Relaxed surfaces of NaHoCl4 (P2/c)

Miller indices refer to the conventional cell with roughly a = 6.2 Å, b = 7.7 Å, c = 6.8 Å, beta = 90.5°. A slab's termination, or an adsorbate's site, needn't be the most stable one. Unless it was free, the lattice is the bulk crystal's, which may come from another functional.

A (010) slab (16 Cl, 4 Ho and 4 Na atoms), relaxed in r2SCAN+rVV10:
24
Lattice="6.2454 0 0 -0.1476 6.692 0 0 0 28.6642" pbc="T T F"
Cl 4.625 3.867 7.637
Cl 1.399 6.171 7.637
Na 3.086 1.673 8.004
Ho -0.111 5.019 9.299
Cl 4.78 0.458 9.77
Cl 1.391 2.888 9.77
Cl 4.73 3.818 11.326
Cl 1.294 6.22 11.326
Ho -0.037 1.673 11.758
Na 3.012 5.019 13.212
Cl 4.648 0.599 13.434
Cl 1.524 2.747 13.434
Cl 4.574 3.945 15.23
Cl 1.45 6.093 15.23
Na 3.086 1.673 15.452
Ho -0.111 5.019 16.907
Cl 4.804 0.472 17.338
Cl 1.367 2.874 17.338
Cl 4.707 3.804 18.894
Cl 1.317 6.234 18.894
Ho -0.037 1.673 19.365
Na 3.012 5.019 20.66
Cl 4.699 0.521 21.028
Cl 1.473 2.825 21.028

A (100) slab (16 Cl, 4 Ho and 4 Na atoms), relaxed in r2SCAN+rVV10:
24
Lattice="6.6936 0 0 0 7.5665 0 0 0 27.8279" pbc="T T F"
Na 1.864 4.737 8.414
Cl 0.588 2.629 9.055
Cl 4.336 4.697 9.061
Cl 3.86 0.773 9.379
Cl 0.529 6.767 9.374
Ho 1.707 1.198 10.797
Ho 5.016 6.395 10.807
Cl 6.22 0.785 12.251
Cl 2.733 2.967 12.299
Cl 2.834 6.75 12.254
Cl 6.089 4.702 12.378
Na 4.957 2.695 13.864
Na 1.599 4.871 13.964
Cl 0.467 2.865 15.449
Cl 3.823 4.599 15.529
Cl 3.722 0.817 15.574
Cl 0.336 6.781 15.577
Ho 1.539 1.172 17.021
Ho 4.849 6.369 17.031
Cl 2.696 6.793 18.449
Cl 6.027 0.8 18.454
Cl 2.22 2.87 18.767
Cl 5.968 4.938 18.773
Na 4.692 2.829 19.414

A (110) slab (24 Cl, 6 Ho and 6 Na atoms), relaxed in r2SCAN+rVV10 with the first 16 atoms held:
36
Lattice="6.6936 0 0 0.1378 9.8101 0 0 0 31.0725" pbc="T T F"
Cl 6.327 9.497 12.335
Cl 3.974 4.621 12.486
Cl 2.719 1.215 13.771
Cl 0.505 6.149 13.922
Na 4.951 0.085 14.838
Ho 5.02 4.913 14.775
Cl 6.066 2.61 14.922
Cl 3.851 7.362 14.922
Na 1.605 1.777 16.234
Cl 2.842 4.31 16.15
Cl 0.628 9.062 16.151
Ho 1.673 6.759 16.298
Cl 6.189 5.523 17.151
Cl 3.837 0.647 17.302
Cl 2.719 7.051 18.587
Cl 0.367 2.175 18.738
Cl 4.093 8.415 7.727
Cl 0.571 0.237 9.113
Ho 5.205 8.844 9.846
Cl 3.905 1.496 10.112
Cl 6.204 6.467 10.101
Na 5.222 3.91 10.187
Cl 0.866 3.247 11.219
Cl 3.064 8.24 11.373
Ho 1.697 0.824 11.455
Na 1.724 5.847 11.514
Ho 4.859 1.038 19.617
Na 4.97 5.825 19.558
Cl 3.63 3.432 19.699
Cl 5.827 8.425 19.853
Na 1.472 7.762 20.885
Cl 2.65 0.366 20.961
Cl 0.49 5.205 20.971
Ho 1.489 2.828 21.226
Cl 5.985 1.625 21.96
Cl 2.601 3.257 23.345

A (11-1) slab (24 Cl, 6 Ho and 6 Na atoms), relaxed in r2SCAN+rVV10:
36
Lattice="9.0535 0 0 -4.2065 8.8636 0 0 0 26.4203" pbc="T T F"
Cl -0.689 6.617 7.786
Cl 2.876 6.54 7.939
Cl 5.982 3.743 8.216
Na 3.349 3.931 8.791
Cl 0.669 3.265 9.028
Cl 3.662 1.022 9.052
Ho 1.176 7.959 9.144
Na 0.985 0.554 9.609
Ho -1.288 4.824 9.573
Cl 7.281 0.563 10.043
Cl -3.078 6.69 10.494
Cl 0.551 6.358 11.039
Cl 3.567 4.133 11.613
Cl -1.832 3.862 11.994
Cl 1.179 1.231 12.262
Na 7.531 1.156 12.675
Ho 5.412 5.682 12.862
Cl 4.836 0.753 12.986
Cl 3.577 7.357 13.434
Ho 3.001 2.428 13.558
Na 0.882 6.954 13.745
Cl -1.82 6.879 14.158
Cl 1.191 4.248 14.426
Cl 4.846 3.977 14.807
Cl 7.862 1.752 15.382
Cl 2.438 1.42 15.927
Cl 1.132 7.547 16.378
Ho 0.647 3.286 16.848
Na -1.625 7.556 16.812
Ho 7.237 0.151 17.276
Cl -1.31 4.845 17.392
Cl 4.751 7.088 17.368
Na 5.064 4.178 17.63
Cl 2.431 4.367 18.204
Cl 5.537 1.569 18.481
Cl 0.049 1.493 18.634
